Relaxed point defects in TaV2C (Cmcm)

Each is one defect in a periodic cell, named by the atoms that it adds and removes. Nearby atoms may have rearranged, and its site needn't be the most stable one. Unless it was free, the lattice is the bulk crystal's, which may come from another functional.

S in place of one C atom (C15STa16V32), relaxed in r2SCAN:
64
Lattice="6.1544 0 -6.9348 6.1544 0 6.9348 -6.1544 -8.8354 0" pbc="T T T"
Ta 0 -8.442 -5.201
C 1.538 -6.564 -5.201
Ta 4.626 -4.029 -5.201
C 6.154 -2.143 -5.201
V 0 -5.801 -3.86
V 3.087 -5.812 -3.854
V 4.621 -1.387 -3.86
V 7.688 -1.387 -3.86
V -1.538 -7.448 -3.079
V 1.538 -7.448 -3.079
V 3.083 -3.038 -3.072
V 6.154 -3.035 -3.08
Ta 6.154 -0.382 -1.75
C -3.077 -6.7 -1.734
C 0 -6.697 -1.736
C 3.077 -6.7 -1.734
Ta -1.541 -4.812 -1.73
Ta 1.541 -4.812 -1.73
Ta 4.614 -4.812 -1.737
C 1.543 -2.276 -1.718
C 4.611 -2.276 -1.749
C 7.697 -2.276 -1.749
Ta 3.077 -0.383 -1.734
Ta 9.232 -0.383 -1.734
V -4.617 -7.448 -0.389
V -1.537 -7.448 -0.397
V 1.537 -7.448 -0.397
V 4.617 -7.448 -0.389
V 0 -3.035 -0.387
V 3.071 -3.038 -0.396
V 6.154 -3.046 -0.441
V 9.238 -3.038 -0.396
V 4.557 -1.36 0.346
V 7.752 -1.36 0.346
V -3.068 -5.812 0.387
V 0 -5.801 0.387
V 3.068 -5.812 0.387
V 6.154 -5.801 0.392
V 1.534 -1.387 0.393
V 10.775 -1.387 0.393
Ta -3.088 -8.432 1.734
Ta 0 -8.378 1.734
Ta 3.088 -8.432 1.734
C -1.537 -6.559 1.734
C 1.537 -6.559 1.734
C 4.617 -6.564 1.734
Ta 4.557 -4.093 1.734
Ta 7.752 -4.093 1.734
Ta 1.528 -4.029 1.734
S 6.154 -2.16 1.734
C 3.06 -2.123 1.734
C 9.249 -2.123 1.734
V 0 -5.801 3.081
V 3.068 -5.812 3.08
V 4.557 -1.36 3.122
V 7.752 -1.36 3.122
V -1.537 -7.448 3.864
V 1.537 -7.448 3.864
V 3.071 -3.038 3.863
V 6.154 -3.046 3.908
C 0 -6.697 5.204
Ta 1.541 -4.812 5.198
C 4.611 -2.276 5.216
Ta 6.154 -0.382 5.218
